Relaxed structures: Pmmn RuB2(001) on P21/c ZrO2(110)

3 cells of RuB2(001) on 1 of ZrO2(110), with [110] along [001]; the film is strained by −0.2% and −2.7% in the plane and +0.8% along its normal. The learned potential PET-MAD placed the film on the substrate, for up to three pairs of terminations. DFT then relaxed up to 6 Å on each side of the interface, with the rest of the substrate held and the rest of the film rigid, and the same atoms of each slab alone.

The strained slab of Pmmn RuB2(001) alone (36 B and 18 Ru atoms), relaxed in r2SCAN+rVV10:
54
Lattice="5.3182 0 0 -0.8306 7.2795 0 0 0 24" pbc="T T F"
Ru 1.083 2.382 6.626
Ru 2.578 4.809 6.626
Ru 4.074 7.236 6.626
B 1.529 0.417 7.348
B 4.458 1.921 7.348
B 3.025 2.843 7.348
B 0.636 4.348 7.348
B 4.521 5.27 7.348
B 2.131 6.774 7.348
B 4.141 0.446 8.5
B 1.846 1.892 8.5
B 0.319 2.872 8.5
B 3.342 4.319 8.5
B 1.815 5.299 8.5
B -0.481 6.745 8.5
Ru 3.742 2.383 9.379
Ru -0.081 4.809 9.379
Ru 1.415 7.236 9.379
Ru 1.082 2.381 10.575
Ru 2.577 4.808 10.575
Ru 4.073 7.234 10.575
B 1.496 0.443 11.444
B 4.49 1.894 11.445
B 2.992 2.869 11.444
B 0.667 4.321 11.445
B 4.488 5.296 11.444
B 2.163 6.747 11.445
B 4.156 0.444 12.557
B 1.832 1.891 12.555
B 0.334 2.87 12.557
B 3.328 4.317 12.555
B 1.829 5.297 12.557
B -0.494 6.744 12.555
Ru 3.741 2.382 13.424
Ru -0.082 4.808 13.424
Ru 1.414 7.235 13.424
Ru 1.086 2.384 14.6
Ru 2.582 4.81 14.6
Ru 4.077 7.237 14.6
B 1.48 0.451 15.499
B 4.512 1.886 15.498
B 2.976 2.877 15.499
B 0.689 4.312 15.498
B 4.471 5.304 15.499
B 2.185 6.739 15.498
B 4.206 0.407 16.647
B 0.384 2.833 16.647
B 1.88 5.26 16.647
B 1.785 1.929 16.652
B 3.281 4.355 16.652
B -0.542 6.782 16.652
Ru 3.746 2.382 17.343
Ru -0.076 4.809 17.343
Ru 1.42 7.236 17.343
